Relaxed structures from a DFT study of a Si dangling bond (backed by one Ge, one O and one Si) near the interface of HfO2/SiO2 on Si0.5Ge0.5(001) strained to Si

They can include metastable forms and reference structures, such as a clean host or a free molecule. Learned potentials proposed many of the starting structures, and made any amorphous part.

A reaction's end (Ge40H5Hf33O130Si82, charge +1), relaxed in HSE06:
290
Lattice="10.8885 0 0 0 10.8885 0 1.0953 -0.3708 38.3968" pbc="T T T"
O 2.846 2.716 0.038
O 8.281 8.13 0.093
Si 9.448 9.259 0.137
Si 4.032 3.832 0.162
Si 1.931 7.001 0.249
Si 1.546 1.774 0.254
Si 7.225 6.934 0.331
Si 7.47 1.79 0.427
Si 9.091 3.605 0.444
Si 3.874 9.301 0.732
Si 0.178 8.079 1.437
Si 8.476 0.032 1.566
Si 2.754 0.193 1.58
Si 5.642 2.735 1.551
Si 3.012 5.451 1.576
Ge 5.668 8.145 1.646
Ge 10.932 2.803 1.693
Si 8.3 5.394 1.694
Ge 1.526 9.45 2.913
Si 4.274 1.392 2.96
Ge 1.545 4.177 3
Si 9.754 6.769 2.954
Ge 7.043 9.617 2.99
Ge 9.753 1.29 3.115
Ge 6.931 4.061 3.077
Ge 4.281 6.759 3.09
Si 2.914 2.74 4.336
Si 8.394 8.152 4.319
Si 5.584 0.012 4.38
Si 8.366 2.71 4.429
Si 0.163 5.472 4.426
Si 2.925 8.192 4.397
Ge 5.65 5.437 4.539
Ge 0.263 10.829 4.478
Ge 6.984 1.349 5.785
Ge 1.622 1.397 5.831
Ge 4.184 4.068 5.841
Si 9.719 4.078 5.804
Ge 1.558 6.822 5.789
Ge 7.069 6.863 5.847
Si 4.274 9.536 5.801
Ge 9.682 9.478 5.815
Si 2.956 0.004 7.215
Si 8.361 0.013 7.188
Ge 5.619 2.719 7.215
Si 11.055 2.72 7.202
Si 8.398 5.433 7.212
Si 2.9 5.491 7.222
Ge 11.074 8.146 7.245
Si 5.617 8.183 7.21
Si 9.7 1.353 8.583
Ge 1.554 4.097 8.589
Ge 7.001 4.104 8.621
Si 4.275 6.806 8.601
Ge 1.571 9.55 8.624
Ge 7.028 9.529 8.597
Ge 4.27 1.363 8.659
Ge 9.697 6.785 8.67
Si 11.005 -0.023 9.978
Si 8.348 2.688 9.983
Si 2.949 2.801 10.008
Si 5.598 5.446 10.006
Si 2.953 8.167 9.989
Si 8.36 8.188 10.046
Ge 5.688 0.013 10.052
Ge 11.086 5.423 10.077
Ge 1.549 1.364 11.246
Ge 9.626 4.057 11.424
Ge 1.597 6.849 11.436
Ge 6.972 6.802 11.4
Ge 4.307 9.506 11.424
Ge 7.042 1.385 11.513
Si 4.302 4.111 11.456
Si 9.688 9.535 11.451
Si 2.932 0.084 12.65
Ge 11.048 2.628 12.716
Si 2.985 5.509 12.826
Si 8.305 5.463 12.823
Si 11.058 8.183 12.806
Si 8.342 -0.061 12.92
Si 5.623 2.743 12.883
Ge 5.675 8.165 12.921
Ge 1.557 4.072 14.012
Ge 1.623 9.603 14.036
Si 4.247 1.309 14.159
Si 9.694 6.817 14.163
Ge 9.746 1.276 14.263
Ge 6.966 4.12 14.313
Ge 4.212 6.874 14.386
Ge 7.037 9.515 14.482
Si 10.898 5.217 15.342
Si 2.641 2.508 15.371
Si 0.552 0.184 15.516
Si 8.7 2.974 15.491
Si 3.272 8.789 15.529
Si 5.06 10.435 15.513
Si 5.849 5.768 15.661
Si 8.266 7.827 15.772
O 1.569 1.397 15.899
O 9.814 4.104 15.922
O 7.061 6.775 16.067
H 0.757 5.862 16.44
O 3.088 3.301 16.713
O 8.162 2.215 16.824
H 5.303 0.027 16.902
O 11.224 10.267 16.921
O 2.51 8.683 16.999
O 5.137 5.413 17.07
O 8.962 8.06 17.242
Si 1.311 9.367 17.877
O 6.492 3.554 18.239
Si 7.876 2.724 18.334
Si 2.608 3.368 18.26
O 10.068 5.906 18.314
O 1.091 3.976 18.367
Si 5.326 4.643 18.469
Si 9.824 7.493 18.51
O 11.258 8.236 18.535
O 9.25 3.473 18.793
O 2.684 1.884 18.866
O 3.836 4.194 18.948
Si 10.531 4.485 18.961
O 1.993 10.25 19.041
O 7.482 1.5 19.28
O 5.946 5.573 19.635
Si 2.09 0.764 19.85
O 9.042 7.748 19.933
O 0.589 1.277 20.212
O 6.691 10.077 20.29
O 10.749 4.715 20.53
Si 7.557 0.547 20.569
O 9.152 0.264 20.755
Si 6.402 5.19 21.143
O 2.963 0.61 21.189
Si 10.411 1.037 21.374
O 7.845 4.538 21.405
Si 9.224 7.991 21.533
Hf 6.023 8.804 21.618
O 5.302 4.161 21.774
O 6.398 6.665 21.835
O 10.389 8.947 21.914
O 7.099 1.211 21.957
O 3.279 5.77 21.995
Hf 9.738 4.471 22.145
O 10.053 2.419 22.218
O 4.179 8.241 22.208
O 9.34 6.579 22.38
O 7.881 8.564 22.351
O 2.869 3.164 22.505
Si 3.909 4.38 22.527
O 1.584 7.714 22.47
O 11.06 0.284 22.654
Si 3.043 7.199 22.694
O 5.442 10.267 22.896
Hf 3.158 1.05 23.105
Hf 0.722 9.243 23.441
O 11.299 4.817 23.468
Hf 7.604 6.646 23.647
O 2.616 9.971 23.601
Hf 6.602 0.859 23.845
O 4.915 1.951 23.895
O 1.602 1.83 24.044
O 3.863 4.612 24.18
O 6.494 5.022 24.152
Hf 10.456 1.554 24.268
O 8.426 1.998 24.324
O 8.878 4.877 24.264
O 3.374 7.221 24.367
O 5.906 7.62 24.369
Hf 4.468 9.202 24.441
Hf 1.863 3.841 24.497
Hf 10.449 6.043 25.049
O 11.485 7.839 24.976
O 8.753 7.451 25.103
O 10.659 10.622 25.051
O 6.24 10.168 25.214
Hf 7.523 3.62 25.336
Hf 5.066 5.933 25.313
O 3.731 0.348 25.383
O 11.023 3.079 25.578
O 6.596 1.69 25.85
O 1.398 5.495 25.777
Hf 4.56 2.207 26.024
O 2.733 3.018 26.215
O 5.608 4.022 26.259
Hf 2.178 7.329 26.325
O 3.729 8.788 26.34
O 6.721 6.282 26.655
O 3.778 6.041 26.832
O 8.632 9.774 26.841
O 9.808 6.006 26.926
Hf 6.851 -0.235 27.07
Hf 8.325 7.59 27.1
Hf 10.551 10.439 27.1
O 1.478 0.784 27.178
O 8.006 3.764 27.235
O 1.302 9.131 27.188
Hf 3.043 10.485 27.22
O 9.95 1.466 27.36
Hf 0.958 2.723 27.474
O 4.709 0.916 27.668
O 6.526 8.834 27.88
Hf 6.532 4.93 28.218
O 9.999 7.939 28.342
O 1.957 6.907 28.383
O 7.28 1.147 28.503
O 10.406 3.922 28.525
O 2.26 3.797 28.642
Hf 8.892 2.508 28.691
O 4.927 3.693 28.797
Hf 3.4 5.48 28.807
O 8.05 6.177 28.87
Hf 9.983 5.869 29.061
O 5.239 6.412 29.172
O 2.802 9.712 29.183
O 10.645 10.336 29.185
Hf 0.857 8.52 29.286
Hf 5.614 1.888 29.514
O 0.942 1.878 29.678
O 7.315 3.467 29.732
Hf 5.798 8.348 29.707
O 5.42 10.491 29.964
O 3.751 1.514 30.225
O 11.092 6.95 30.437
Hf 2.378 2.979 30.519
O 9.285 1.873 30.588
O 2.916 5.122 30.697
O 7.424 8.246 30.675
Hf 3.622 10.371 30.83
Hf 10.911 0.496 30.889
O 9.563 4.65 31.086
O 4.456 8.5 31.237
O 0.943 9.372 31.195
O 5.882 2.482 31.571
Hf 7.953 3.234 31.708
O 1.957 0.874 31.918
O 1.095 3.7 31.985
Si 7.758 8.414 32.241
Si 10.614 4.503 32.289
O 3.543 3.403 32.38
O 7.096 4.905 32.419
Hf 11.204 7.874 32.445
O 9.215 7.862 32.514
O 9.911 0.093 32.598
O 2.435 7.232 32.592
O 7.492 9.95 32.656
Si 4.852 2.6 32.829
Hf 2.549 5.207 32.763
O 11.272 5.822 32.935
O 7.85 1.71 32.969
O 6.561 7.578 33.046
O 3.206 9.851 33.002
Si 8.446 0.248 33.242
O 4.261 1.13 33.217
Si 2.752 0.484 33.296
O 4.762 5.975 33.279
Hf 4.103 7.985 33.284
O 9.816 3.586 33.405
Si 6.409 5.945 33.404
O 5.446 3.307 34.178
O 11.221 8.696 34.268
O 1.935 0.786 34.622
H 5.7 9.589 34.591
O 2.462 5.207 34.738
O 7.208 5.854 34.831
O 8.292 0.063 34.871
Si 10.012 3.432 35.051
H 5.188 9.349 35.089
O 3.434 7.633 35.151
O 11.532 2.885 35.425
O 8.827 2.5 35.6
O 9.654 4.903 35.606
O 9.287 7.455 35.599
Si 1.973 1.949 35.748
O 3.506 2.522 35.682
Si 5.13 2.78 35.694
Si 2.469 6.46 35.741
Si 10.787 8.121 35.691
O 6.221 1.56 35.836
Si 8.509 6.05 35.779
Si 7.836 1.241 35.868
O 11.855 6.974 36.087
O 5.46 3.762 36.966
O 10.831 9.194 36.952
O 1.877 1.236 37.21
O 2.924 5.901 37.213
O 7.891 5.961 37.289
O 8.139 0.774 37.382
H 10.683 3.654 37.519
O 4 7.949 38.319
